Relaxed structures from a DFT study of interstitial H in amorphous Ga-Zn oxide (Ga:Zn = 1:2)

They can include metastable forms and reference structures, such as a clean host or a free molecule. Learned potentials proposed many of the starting structures, and made any amorphous part.

A periodic cell (Ga24HO84Zn48, charge -1), relaxed in r2SCAN:
157
Lattice="12.5407 0 0 0 12.5407 0 0 0 12.5407" pbc="T T T"
O 6.97 11.519 0.054
O 11.85 0.724 0.161
Ga 7.297 7.728 0.212
O 6.862 3.093 0.416
O 8.912 1.23 0.539
O 0.373 10.424 0.49
Zn 1.011 3.915 0.602
Ga 5.586 10.454 0.579
O 9.652 6.483 0.845
Ga 10.151 4.712 0.93
O 1.905 5.612 1.035
O 4.537 1.452 1.136
O 10.052 10.907 1.064
Ga 11.712 11.646 1.091
Zn 7.065 4.833 1.217
Zn 2.652 1.06 1.259
Ga 3.165 6.953 1.343
Zn 8.407 11.874 1.267
O 11.864 4.483 1.586
O 12.229 7.392 1.614
Zn 0.683 8.992 1.699
Zn 12.087 1.792 1.82
O 1.414 2.477 1.974
O 8.903 3.934 2.139
O 7.382 7.919 2.062
Ga 8.879 2.051 2.184
O 2.525 8.428 2.153
O 4.741 6.713 2.287
O 5.301 10.015 2.335
O 2.458 11.966 2.283
Ga 0.189 5.905 2.555
Zn 9.248 7.356 2.637
O 4.079 3.664 2.736
O 12.255 12.38 2.731
Zn 5.376 2.13 2.755
Ga 5.729 8.274 2.857
O 7.294 1.676 3.043
O 10.505 1.725 2.986
O 6.612 4.84 3.086
Zn 4.083 11.28 3.122
O 8.013 11.396 3.204
Ga 2.327 3.437 3.317
Ga 4.855 5.199 3.389
O 0.562 9.791 3.523
O 1.446 4.999 3.625
O 9.996 8.857 3.571
Ga 1.244 11.527 3.63
O 5.115 0.245 3.875
Ga 8.221 4.539 3.895
Ga 6.971 0.119 4.009
Zn 2.34 8.917 4.017
O 9.19 6.025 4.073
Ga 11.208 0.454 4.228
O 12.174 6.711 4.269
Zn 11.754 8.636 4.313
Ga 9.059 10.238 4.263
O 5.291 8.33 4.631
O 2.875 10.739 4.59
O 2.586 2.549 4.926
O 10.353 11.435 4.942
O 4.103 5.479 4.991
O 0.455 12.433 5.136
Zn 4.129 1.181 5.274
O 5.355 2.682 5.346
Zn 1.218 6.005 5.285
Zn 10.635 6.071 5.332
O 8.226 3.437 5.354
O 2.154 7.786 5.577
Zn 4.128 7.247 5.744
O 7.445 0.524 5.75
O 10.71 1.36 5.777
O 8.128 9.739 5.77
Zn 1.344 1.412 5.966
Zn 3.922 3.855 5.992
O 11.334 4.408 6.048
Zn 6.24 9.301 5.994
Ga 6.948 2.324 6.121
Zn 9.994 3.058 6.163
O 12.239 9.166 6.225
Zn 9.41 0.082 6.312
Zn 11.985 11.085 6.253
Zn 3.419 11.1 6.394
O 3.055 0.514 6.747
O 5.366 10.869 6.865
O 10.017 6.902 7.014
Ga 1.378 8.647 7.045
O 1.351 5.286 7.058
Zn 8.572 8.269 7.093
Ga 0.029 4.02 7.34
O 0.548 2.283 7.455
O 6.706 8.037 7.464
Zn 6.986 11.734 7.526
H 4 4.08 7.583
O 3.892 7.121 7.628
O 2.249 10.133 7.595
Zn 11.228 8.285 7.69
O 6.739 2.109 7.962
O 9.454 3.385 8.039
Zn 3.097 5.415 8.037
O 11.456 11.66 7.991
O 8.738 12.193 7.994
Zn 9.953 5.29 8.287
Zn 12.106 0.89 8.444
O 0.444 7.935 8.532
O 9.716 9.244 8.547
Ga 2.871 0.868 8.576
Ga 5.409 7.435 8.6
Zn 4.929 10.585 8.78
Ga 9.924 11.091 8.881
Ga 8.244 2.494 9.001
O 11.797 4.668 8.955
O 3.565 2.401 9.24
O 1.273 0.253 9.293
Zn 0.546 6.092 9.264
Zn 1.927 10.926 9.347
O 3.748 11.945 9.369
Zn 5.482 2.581 9.468
O 6.71 11.139 9.554
O 5.713 6.016 9.687
O 9.101 6.191 9.731
O 5.024 8.903 9.7
O 2.332 5.359 9.819
O 11.478 1.627 10.125
Zn 9.582 7.945 10.101
O 7.282 3.552 10.255
Zn 7.472 5.497 10.316
O 8.527 1.347 10.467
Zn 2.635 3.54 10.505
Zn 11.512 3.511 10.532
Zn 0.358 8.634 10.609
Zn 6.782 9.536 10.609
O 9.86 11.423 10.667
O 1.951 9.66 10.796
Zn 7.146 12.495 10.862
O 5.564 1.256 10.995
Zn 0.665 1.173 11.144
Zn 4.054 0.026 11.21
O 0.192 6.694 11.163
O 11.049 8.671 11.194
Zn 3.809 8.932 11.249
Zn 10.297 0.649 11.35
O 0.881 3.23 11.383
Zn 4.896 5.746 11.413
O 8.317 8.681 11.492
O 4.252 3.911 11.649
Zn 1.937 6.122 11.603
Ga 8.279 2.68 11.809
O 9.902 3.711 11.914
Zn 9.846 9.986 11.944
O 2.271 0.432 11.985
O 3.583 7.125 12.057
O 4.034 10.814 12.195
O 6.807 6.006 12.28
O 5.831 8.808 12.311
Ga 5.208 2.513 12.359
Zn 11.305 7.2 12.476
Zn 2.075 11.037 12.473

A periodic cell (Ga24HO84Zn48, charge -1), relaxed in HSE06:
157
Lattice="12.5407 0 0 0 12.5407 0 0 0 12.5407" pbc="T T T"
O 6.956 11.526 0.066
O 11.853 0.703 0.164
Ga 7.283 7.745 0.211
O 6.867 3.098 0.411
O 0.382 10.419 0.509
O 8.909 1.234 0.552
Zn 1.014 3.92 0.62
Ga 5.573 10.46 0.581
Ga 10.153 4.708 0.947
O 9.677 6.477 0.868
O 1.965 5.583 0.998
O 10.048 10.91 1.049
O 4.531 1.474 1.113
Ga 11.71 11.63 1.095
Zn 7.069 4.835 1.213
Zn 2.652 1.054 1.256
Ga 3.173 6.946 1.338
Zn 8.403 11.872 1.271
O 11.865 4.492 1.598
O 12.282 7.378 1.613
Zn 0.717 8.989 1.71
Zn 12.099 1.757 1.828
O 1.413 2.477 1.98
O 7.366 7.929 2.057
Ga 8.888 2.053 2.192
O 8.907 3.931 2.153
O 2.546 8.413 2.165
O 4.743 6.711 2.288
O 5.287 10.018 2.33
O 2.46 12.003 2.327
Ga 0.157 5.898 2.587
Zn 5.382 2.116 2.73
Zn 9.221 7.355 2.651
O 12.242 12.361 2.735
O 4.082 3.655 2.754
Ga 5.716 8.279 2.857
O 7.302 1.679 3.045
O 10.511 1.714 2.985
O 6.609 4.841 3.081
Zn 4.082 11.29 3.137
O 8.011 11.406 3.216
Ga 2.325 3.44 3.316
Ga 4.855 5.196 3.383
O 0.574 9.788 3.529
O 1.45 5.008 3.609
O 9.998 8.862 3.556
Ga 1.241 11.527 3.637
O 5.123 0.259 3.873
Ga 8.205 4.535 3.901
Ga 6.974 0.133 4.015
Zn 2.349 8.921 4.023
O 9.165 6.022 4.083
Ga 11.201 0.446 4.231
O 12.155 6.702 4.279
Zn 11.755 8.637 4.302
Ga 9.059 10.233 4.254
O 5.285 8.339 4.628
O 2.876 10.738 4.596
O 2.579 2.554 4.921
O 10.35 11.428 4.938
O 4.112 5.479 4.983
O 0.447 12.438 5.129
Zn 4.124 1.198 5.267
Zn 1.221 6.005 5.28
Zn 10.614 6.052 5.336
O 5.354 2.68 5.386
O 8.218 3.438 5.359
O 2.15 7.783 5.58
Zn 4.132 7.241 5.74
O 8.134 9.712 5.747
O 7.436 0.531 5.755
O 10.683 1.348 5.767
Zn 1.344 1.416 5.961
Zn 3.926 3.865 5.99
Zn 6.248 9.302 5.993
Ga 6.95 2.328 6.136
O 11.328 4.398 6.051
Zn 9.99 3.05 6.168
O 12.238 9.169 6.219
Zn 11.978 11.088 6.249
Zn 9.392 0.066 6.299
Zn 3.42 11.101 6.397
O 3.052 0.516 6.742
O 5.368 10.865 6.871
O 1.349 5.273 7.047
O 10.016 6.896 7.014
Ga 1.369 8.646 7.037
Zn 8.571 8.261 7.087
Ga 0.025 4.02 7.338
O 0.527 2.282 7.439
O 6.707 8.034 7.46
H 3.994 4.086 7.591
O 3.906 7.121 7.624
O 2.246 10.123 7.585
Zn 6.973 11.751 7.554
Zn 11.226 8.28 7.672
O 6.752 2.106 7.976
O 9.443 3.385 8.042
Zn 3.087 5.434 8.038
O 11.464 11.656 7.992
O 8.744 12.158 7.983
Zn 9.95 5.287 8.293
Zn 12.108 0.891 8.453
O 0.44 7.927 8.519
O 9.725 9.234 8.545
Ga 2.869 0.867 8.568
Ga 5.416 7.436 8.594
Zn 4.926 10.584 8.781
Ga 9.935 11.079 8.872
Ga 8.245 2.504 9.019
O 11.799 4.664 8.953
O 3.559 2.397 9.228
O 1.277 0.262 9.292
Zn 0.542 6.087 9.274
Zn 1.92 10.933 9.32
O 3.74 11.946 9.36
Zn 5.476 2.576 9.458
O 6.694 11.157 9.565
O 5.726 6.028 9.685
O 9.101 6.195 9.73
O 5.028 8.901 9.694
O 2.329 5.359 9.818
O 11.48 1.63 10.131
Zn 9.575 7.948 10.109
O 7.295 3.553 10.27
Zn 7.477 5.498 10.322
O 8.529 1.352 10.478
Zn 2.643 3.543 10.5
Zn 11.53 3.51 10.539
Zn 0.348 8.625 10.591
Zn 6.772 9.547 10.609
O 9.876 11.417 10.652
O 1.934 9.672 10.777
Zn 7.136 12.507 10.877
O 5.555 1.262 10.988
Zn 4.048 0.026 11.203
Zn 0.663 1.181 11.151
O 0.207 6.702 11.163
O 11.046 8.659 11.206
Zn 3.806 8.941 11.239
Zn 10.302 0.639 11.345
O 0.891 3.233 11.394
Zn 4.902 5.76 11.405
O 8.306 8.687 11.491
O 4.271 3.916 11.624
Zn 1.951 6.126 11.601
Ga 8.293 2.681 11.821
O 9.908 3.712 11.933
Zn 9.846 9.986 11.932
O 2.268 0.426 11.983
O 3.592 7.142 12.054
O 4.029 10.814 12.188
Ga 5.218 2.526 12.343
O 6.812 6.021 12.287
O 5.83 8.826 12.308
Zn 2.052 11.033 12.411
Zn 11.325 7.203 12.495

A periodic cell (Ga24HO84Zn48, charge -1), relaxed in r2SCAN:
157
Lattice="12.5407 0 0 0 12.5407 0 0 0 12.5407" pbc="T T T"
O 11.829 0.707 0.135
O 6.955 11.524 0.05
Ga 7.285 7.725 0.215
O 6.834 3.093 0.406
O 8.893 1.229 0.544
Zn 0.986 3.934 0.54
O 0.355 10.402 0.466
Ga 5.573 10.459 0.584
O 9.631 6.478 0.842
Ga 10.146 4.71 0.923
O 1.887 5.625 1.043
O 4.507 1.452 1.09
O 10.04 10.901 1.059
Ga 11.703 11.633 1.073
Zn 2.622 1.053 1.243
Zn 7.059 4.826 1.224
Zn 8.399 11.876 1.257
Ga 3.168 6.95 1.358
O 11.862 4.49 1.567
O 12.215 7.388 1.631
Zn 0.678 8.986 1.693
Zn 12.086 1.78 1.796
O 1.394 2.495 1.863
O 8.898 3.926 2.132
O 7.367 7.913 2.068
O 2.523 8.431 2.149
Ga 8.883 2.043 2.19
O 2.445 11.916 2.222
O 4.723 6.706 2.332
O 5.291 10.031 2.34
Ga 0.224 5.889 2.538
Zn 9.238 7.338 2.637
Zn 5.374 2.1 2.689
O 12.262 12.379 2.704
O 4.089 3.642 2.773
Ga 5.721 8.287 2.867
O 7.29 1.681 3.048
O 10.511 1.714 2.979
O 6.615 4.832 3.096
Zn 4.08 11.316 3.124
O 7.994 11.385 3.187
Ga 2.307 3.377 3.272
Ga 4.855 5.177 3.414
O 10.006 8.841 3.543
O 0.558 9.783 3.513
O 1.493 4.975 3.611
Ga 1.243 11.522 3.612
O 5.106 0.296 3.869
Ga 8.227 4.523 3.895
Ga 6.956 0.11 3.993
Zn 2.338 8.929 4.012
O 9.202 6.006 4.074
Ga 11.211 0.429 4.216
Ga 9.055 10.217 4.228
O 12.206 6.679 4.266
Zn 11.762 8.602 4.29
O 2.418 2.196 4.634
O 5.285 8.388 4.636
O 2.87 10.755 4.576
O 10.335 11.416 4.915
O 4.229 5.511 5.067
O 0.411 12.363 5.128
Zn 4.052 1.3 5.222
Zn 1.253 5.97 5.274
Zn 10.659 6.049 5.322
O 8.239 3.419 5.357
O 5.354 2.724 5.471
O 2.155 7.777 5.566
O 7.446 0.495 5.733
Zn 4.13 7.322 5.749
O 8.141 9.698 5.734
O 10.7 1.334 5.768
Zn 1.284 1.367 5.942
Zn 6.249 9.347 6.005
Ga 6.989 2.277 6.125
O 11.36 4.395 6.056
Zn 10.021 3.041 6.168
O 12.232 9.125 6.212
Zn 11.966 11.037 6.238
Zn 9.412 0.037 6.299
Zn 4.472 4.15 6.327
Zn 3.406 11.143 6.384
O 3.041 0.536 6.736
O 5.359 10.896 6.87
O 1.445 5.199 7.018
O 10.016 6.879 7
Ga 1.379 8.642 7.04
Zn 8.574 8.25 7.064
Ga 0.068 4.003 7.336
O 0.54 2.253 7.445
O 6.705 8.044 7.452
O 3.882 7.204 7.638
O 2.235 10.141 7.576
Zn 6.95 11.802 7.564
Zn 11.225 8.262 7.686
H 4.307 4.322 7.875
O 6.76 2.042 7.968
O 9.446 3.377 8.035
O 11.44 11.628 7.975
O 8.734 12.181 7.987
Zn 3.072 5.521 8.087
Zn 9.954 5.279 8.272
Zn 12.085 0.861 8.425
O 0.445 7.913 8.524
O 9.706 9.22 8.536
Ga 2.837 0.878 8.552
Ga 5.416 7.474 8.607
Zn 4.909 10.599 8.777
O 11.806 4.661 8.935
Ga 9.908 11.067 8.871
Ga 8.248 2.485 9.01
O 3.54 2.427 9.185
O 1.251 0.244 9.286
Zn 0.497 6.099 9.315
Zn 1.922 10.923 9.342
Zn 5.465 2.557 9.431
O 3.728 11.962 9.356
O 6.689 11.159 9.56
O 5.723 6.057 9.696
O 9.111 6.17 9.732
O 5.024 8.929 9.713
O 2.301 5.386 9.838
O 11.449 1.614 10.097
Zn 9.567 7.934 10.095
O 7.267 3.548 10.242
Zn 7.472 5.493 10.315
O 8.516 1.344 10.48
Zn 2.618 3.547 10.475
Zn 11.49 3.493 10.506
Zn 0.343 8.656 10.635
Zn 6.774 9.557 10.619
O 9.84 11.406 10.655
O 1.948 9.654 10.79
Zn 7.121 12.508 10.869
O 5.535 1.264 10.969
Zn 0.646 1.162 11.121
Zn 4.027 0.025 11.2
O 0.179 6.709 11.192
O 11.03 8.666 11.192
Zn 10.283 0.632 11.332
O 0.858 3.226 11.33
Zn 3.799 8.94 11.256
Zn 4.897 5.753 11.412
O 8.302 8.673 11.487
O 4.224 3.926 11.631
Zn 1.933 6.156 11.618
Ga 8.266 2.678 11.817
O 9.89 3.708 11.907
Zn 9.825 9.979 11.941
O 2.248 0.422 11.968
O 3.588 7.127 12.072
O 4.027 10.816 12.19
Ga 5.183 2.527 12.325
O 6.798 6 12.286
O 5.823 8.811 12.322
Zn 11.285 7.213 12.496
Zn 2.078 11.04 12.525

A periodic cell (Ga24HO84Zn48, charge -1), relaxed in HSE06:
157
Lattice="12.5407 0 0 0 12.5407 0 0 0 12.5407" pbc="T T T"
O 11.832 0.688 0.138
O 6.942 11.527 0.058
Ga 7.27 7.741 0.214
O 6.843 3.097 0.402
O 0.361 10.398 0.482
O 8.89 1.232 0.554
Zn 0.992 3.931 0.563
Ga 5.559 10.465 0.583
Ga 10.15 4.705 0.941
O 9.654 6.47 0.864
O 1.929 5.603 1.016
O 10.034 10.904 1.044
O 4.506 1.476 1.078
Ga 11.7 11.618 1.076
Zn 2.628 1.045 1.242
Zn 7.063 4.828 1.218
Zn 8.392 11.871 1.261
Ga 3.172 6.943 1.352
O 11.865 4.498 1.578
O 12.261 7.38 1.629
Zn 0.71 8.985 1.702
Zn 12.097 1.746 1.805
O 1.395 2.489 1.878
O 8.905 3.92 2.147
O 7.351 7.924 2.062
Ga 8.889 2.043 2.196
O 2.541 8.416 2.16
O 4.724 6.704 2.328
O 5.277 10.033 2.333
O 2.445 11.947 2.26
Ga 0.202 5.886 2.561
Zn 5.378 2.094 2.679
Zn 9.21 7.338 2.651
O 12.246 12.358 2.708
O 4.089 3.64 2.789
Ga 5.705 8.292 2.862
O 7.297 1.68 3.048
O 10.514 1.701 2.976
O 6.613 4.831 3.088
Zn 4.077 11.323 3.138
O 7.99 11.391 3.199
Ga 2.307 3.384 3.275
Ga 4.857 5.178 3.406
O 9.999 8.844 3.538
O 0.566 9.779 3.518
O 1.496 4.986 3.598
Ga 1.238 11.52 3.616
O 5.111 0.304 3.872
Ga 8.213 4.517 3.898
Ga 6.956 0.12 3.999
Zn 2.343 8.931 4.018
O 9.176 6.002 4.083
Ga 11.201 0.421 4.217
Ga 9.051 10.215 4.227
O 12.187 6.672 4.271
Zn 11.759 8.603 4.278
O 5.275 8.391 4.628
O 2.868 10.752 4.582
O 2.419 2.229 4.654
O 10.33 11.41 4.913
O 4.246 5.512 5.06
O 0.404 12.37 5.119
Zn 4.047 1.314 5.221
Zn 1.249 5.969 5.27
Zn 10.639 6.032 5.321
O 8.233 3.417 5.358
O 5.36 2.714 5.497
O 2.149 7.773 5.569
O 7.44 0.499 5.737
Zn 4.127 7.312 5.744
O 8.14 9.683 5.723
O 10.677 1.327 5.755
Zn 1.286 1.37 5.936
Zn 6.252 9.332 5.999
Ga 6.994 2.276 6.136
O 11.356 4.388 6.057
Zn 10.018 3.036 6.171
O 12.231 9.13 6.206
Zn 11.961 11.043 6.234
Zn 9.398 0.029 6.289
Zn 4.484 4.154 6.32
Zn 3.408 11.14 6.385
O 3.039 0.534 6.734
O 5.36 10.879 6.875
O 1.439 5.19 7.011
O 10.015 6.875 6.997
Ga 1.369 8.642 7.031
Zn 8.572 8.243 7.063
Ga 0.064 4.003 7.335
O 0.521 2.253 7.431
O 6.705 8.033 7.448
O 3.891 7.202 7.634
O 2.231 10.133 7.567
Zn 6.952 11.778 7.574
Zn 11.224 8.257 7.667
H 4.309 4.336 7.876
O 6.772 2.062 7.977
O 9.441 3.377 8.037
O 11.45 11.628 7.975
O 8.739 12.141 7.973
Zn 3.058 5.535 8.085
Zn 9.952 5.278 8.276
Zn 12.089 0.865 8.436
Ga 2.838 0.879 8.545
O 0.441 7.906 8.511
O 9.718 9.212 8.534
Ga 5.418 7.471 8.601
Zn 4.908 10.6 8.78
O 11.809 4.659 8.934
Ga 9.923 11.056 8.862
Ga 8.249 2.501 9.026
O 3.538 2.425 9.173
O 1.258 0.255 9.287
Zn 0.496 6.097 9.323
Zn 1.916 10.931 9.316
O 3.723 11.965 9.348
Zn 5.461 2.552 9.423
O 6.678 11.17 9.568
O 5.733 6.067 9.695
O 9.109 6.177 9.727
O 5.024 8.925 9.706
O 2.299 5.385 9.838
O 11.454 1.619 10.105
Zn 9.56 7.938 10.103
O 7.284 3.553 10.26
Zn 7.476 5.497 10.32
O 8.518 1.35 10.486
Zn 11.51 3.494 10.514
Zn 2.629 3.551 10.471
Zn 0.333 8.648 10.62
Zn 6.763 9.564 10.621
O 9.859 11.402 10.64
O 1.93 9.67 10.774
Zn 7.114 12.518 10.878
O 5.53 1.271 10.966
Zn 0.647 1.171 11.129
Zn 4.025 0.026 11.193
O 0.192 6.72 11.192
O 11.026 8.655 11.205
Zn 3.794 8.946 11.245
Zn 10.289 0.625 11.326
O 0.871 3.231 11.344
Zn 4.902 5.765 11.405
O 8.29 8.678 11.487
O 4.243 3.93 11.613
Zn 1.943 6.155 11.618
Ga 8.281 2.679 11.827
O 9.897 3.708 11.927
Zn 9.823 9.981 11.928
O 2.249 0.421 11.967
O 3.592 7.142 12.069
O 4.021 10.816 12.182
Ga 5.196 2.538 12.316
O 6.802 6.015 12.292
O 5.82 8.826 12.319
Zn 11.301 7.215 12.514
Zn 2.053 11.038 12.455
